Relaxed structures: Fm-3m Rb2S(111) on Fd-3m Ge(111)

4 cells of Rb2S(111) on 7 of Ge(111), with [01-1] along [2-31]; the film is strained by −3.0% and −3.0% in the plane and +3.1% along its normal. The learned potential PET-MAD placed the film on the substrate, for up to three pairs of terminations. DFT then relaxed up to 6 Å on each side of the interface, with the rest of the substrate held and the rest of the film rigid, and the same atoms of each slab alone.

The interface (98 Ge, 7 H, 40 Rb and 20 S atoms), relaxed in r2SCAN+rVV10:
165
Lattice="-2.0004 10.3944 0 -8.0016 -6.9296 0 0 0 60.48" pbc="T T F"
H -7.991 -2.309 7.202
H -3.99 -2.309 7.202
H -5.991 1.156 7.202
H -1.99 1.156 7.202
H -7.991 4.621 7.202
H -3.99 4.621 7.202
H -1.99 8.085 7.202
Ge -7.993 -2.308 8.744
Ge -3.992 -2.308 8.744
Ge -5.992 1.157 8.744
Ge -1.992 1.157 8.744
Ge -7.993 4.622 8.744
Ge -3.992 4.622 8.744
Ge -1.992 8.086 8.744
Ge -7.994 -4.618 9.523
Ge -5.993 -1.153 9.523
Ge -1.992 -1.153 9.523
Ge -7.994 2.312 9.523
Ge -3.993 2.312 9.523
Ge -5.993 5.776 9.523
Ge -1.992 5.776 9.523
Ge -7.994 -4.619 11.968
Ge -5.994 -1.154 11.968
Ge -1.993 -1.154 11.968
Ge -7.994 2.31 11.968
Ge -3.993 2.31 11.968
Ge -5.994 5.775 11.968
Ge -1.993 5.775 11.968
Ge -5.994 -3.464 12.79
Ge -7.995 0 12.79
Ge -3.994 0 12.79
Ge -9.995 3.465 12.79
Ge -5.994 3.465 12.79
Ge -1.994 3.465 12.79
Ge -3.994 6.93 12.79
Ge -6.001 -3.465 15.239
Ge -8.002 0 15.239
Ge -4.001 0 15.239
Ge 0 0 15.239
Ge -6.001 3.465 15.239
Ge -2 3.465 15.239
Ge -4.001 6.93 15.239
Ge -8.002 -2.31 16.056
Ge -4.001 -2.31 16.056
Ge -6.001 1.155 16.056
Ge -2 1.155 16.056
Ge -8.002 4.62 16.056
Ge -4.001 4.62 16.056
Ge -2 8.084 16.056
Ge -8.002 -2.31 18.506
Ge -4.001 -2.31 18.506
Ge -6.001 1.155 18.506
Ge -2 1.155 18.506
Ge -8.002 4.62 18.506
Ge -4.001 4.62 18.506
Ge -2 8.084 18.506
Ge -8.002 -4.62 19.322
Ge -6.001 -1.155 19.322
Ge -2 -1.155 19.322
Ge -8.002 2.31 19.322
Ge -4.001 2.31 19.322
Ge -6.001 5.775 19.322
Ge -2 5.775 19.322
Ge -8.002 -4.62 21.772
Ge -6.001 -1.155 21.772
Ge -2 -1.155 21.772
Ge -8.002 2.31 21.772
Ge -4.001 2.31 21.772
Ge -6.001 5.775 21.772
Ge -2 5.775 21.772
Ge -6.001 -3.465 22.589
Ge -8.002 0 22.589
Ge -4.001 0 22.589
Ge 0 0 22.589
Ge -6.001 3.465 22.589
Ge -2 3.465 22.589
Ge -4.001 6.93 22.589
Ge -5.994 -3.432 25.048
Ge -7.978 -0.014 25.047
Ge -4.033 0 25.048
Ge -0.007 0.003 25.035
Ge -5.975 3.469 25.045
Ge -2.017 3.494 25.047
Ge -4.018 6.912 25.044
Ge -2.02 1.162 25.805
Ge -7.991 4.63 25.786
Ge -1.993 8.067 25.786
Ge -8.007 -2.33 25.898
Ge -3.977 -2.294 25.901
Ge -6.02 1.178 25.906
Ge -4.003 4.625 25.935
Ge -2.158 1.255 28.312
Ge -7.874 4.721 28.284
Ge -2.007 7.938 28.284
Ge -4.136 -2.343 28.409
Ge -7.998 -2.151 28.407
Ge -5.894 1.1 28.413
Ge -4.017 4.632 28.391
Ge -8.016 -4.577 28.561
Ge -2.024 -1.158 28.582
Ge -7.982 2.322 28.581
Ge -2.037 5.731 29.434
Ge -5.96 5.799 29.429
Ge -6.011 -1.135 29.495
Ge -4.04 2.377 29.466
Rb -7.045 -3.838 32.029
Rb -3.292 -0.405 32.029
Rb -8.154 1.109 32.028
Rb -4.145 4.719 32.277
S -0.17 0.112 33.352
S -4.149 -3.323 33.58
S -5.213 1.839 33.579
S -1.139 5.283 33.581
Rb -2.148 2.376 34.614
Rb -7.229 4.158 34.61
Rb -3.145 7.67 34.62
Rb -6.163 -1.044 34.689
Rb -0.176 0.127 36.834
Rb -4.168 -3.347 36.886
Rb -5.181 1.87 36.887
Rb -1.186 5.319 36.886
S -6.18 -1.028 38.082
S -2.179 2.436 38.082
S -7.18 4.169 38.082
S -3.179 7.634 38.082
Rb -7.18 -3.915 39.271
Rb -3.179 -0.45 39.271
Rb -8.18 1.282 39.271
Rb -4.179 4.747 39.271
Rb -6.18 -1.026 41.488
Rb -2.179 2.439 41.488
Rb -7.18 4.171 41.488
Rb -3.179 7.636 41.488
S -7.18 -3.916 42.675
S -3.179 -0.451 42.675
S -8.18 1.281 42.675
S -4.179 4.746 42.675
Rb -4.179 -3.338 43.864
Rb -0.178 0.127 43.864
Rb -5.179 1.859 43.864
Rb -1.178 5.324 43.864
Rb -7.18 -3.913 46.082
Rb -3.179 -0.448 46.082
Rb -8.18 1.284 46.082
Rb -4.179 4.749 46.082
S -4.179 -3.338 47.268
S -0.178 0.126 47.268
S -5.179 1.859 47.268
S -1.179 5.324 47.268
Rb -6.179 -1.028 48.458
Rb -2.179 2.437 48.458
Rb -7.18 4.169 48.458
Rb -3.179 7.634 48.458
Rb -4.181 -3.333 50.654
Rb -0.18 0.132 50.654
Rb -5.181 1.864 50.654
Rb -1.18 5.329 50.654
S -6.187 -1.018 51.88
S -2.186 2.447 51.88
S -7.187 4.179 51.88
S -3.186 7.644 51.88
Rb -7.181 -3.913 53.159
Rb -3.181 -0.448 53.159
Rb -8.182 1.285 53.159
Rb -4.181 4.75 53.159

The strained slab of Fm-3m Rb2S(111) alone (40 Rb and 20 S atoms), relaxed in r2SCAN+rVV10:
60
Lattice="-2.0004 10.3944 0 -8.0016 -6.9296 0 0 0 34.56" pbc="T T F"
Rb -7.208 -3.894 6.859
Rb -3.208 -0.432 6.859
Rb -8.207 1.3 6.86
Rb -4.207 4.765 6.865
S -4.207 -3.319 8.074
S -0.206 0.147 8.069
S -5.207 1.877 8.074
S -1.206 5.344 8.075
Rb -6.207 -1.009 9.307
Rb -2.205 2.455 9.303
Rb -7.209 4.188 9.303
Rb -3.206 7.657 9.303
Rb -4.205 -3.312 11.475
Rb -0.205 0.153 11.472
Rb -5.206 1.886 11.475
Rb -1.205 5.35 11.476
S -6.206 -1.002 12.688
S -2.205 2.463 12.688
S -7.206 4.195 12.688
S -3.205 7.66 12.688
Rb -7.206 -3.889 13.877
Rb -3.205 -0.424 13.877
Rb -8.206 1.309 13.877
Rb -4.205 4.773 13.877
Rb -6.206 -0.999 16.095
Rb -2.205 2.466 16.095
Rb -7.206 4.198 16.095
Rb -3.206 7.663 16.095
S -7.206 -3.889 17.281
S -3.205 -0.424 17.281
S -8.207 1.308 17.281
S -4.206 4.773 17.281
Rb -4.205 -3.311 18.471
Rb -0.204 0.154 18.471
Rb -5.206 1.886 18.471
Rb -1.205 5.351 18.471
Rb -7.206 -3.886 20.688
Rb -3.205 -0.422 20.688
Rb -8.207 1.311 20.688
Rb -4.206 4.776 20.688
S -4.206 -3.312 21.875
S -0.205 0.153 21.875
S -5.206 1.886 21.875
S -1.205 5.35 21.875
Rb -6.206 -1.001 23.064
Rb -2.205 2.464 23.064
Rb -7.206 4.196 23.064
Rb -3.205 7.661 23.064
Rb -4.207 -3.306 25.26
Rb -0.206 0.158 25.26
Rb -5.207 1.891 25.26
Rb -1.206 5.356 25.26
S -6.213 -0.991 26.487
S -2.212 2.473 26.487
S -7.213 4.206 26.487
S -3.213 7.671 26.487
Rb -7.208 -3.886 27.765
Rb -3.207 -0.421 27.765
Rb -8.208 1.311 27.765
Rb -4.207 4.776 27.765
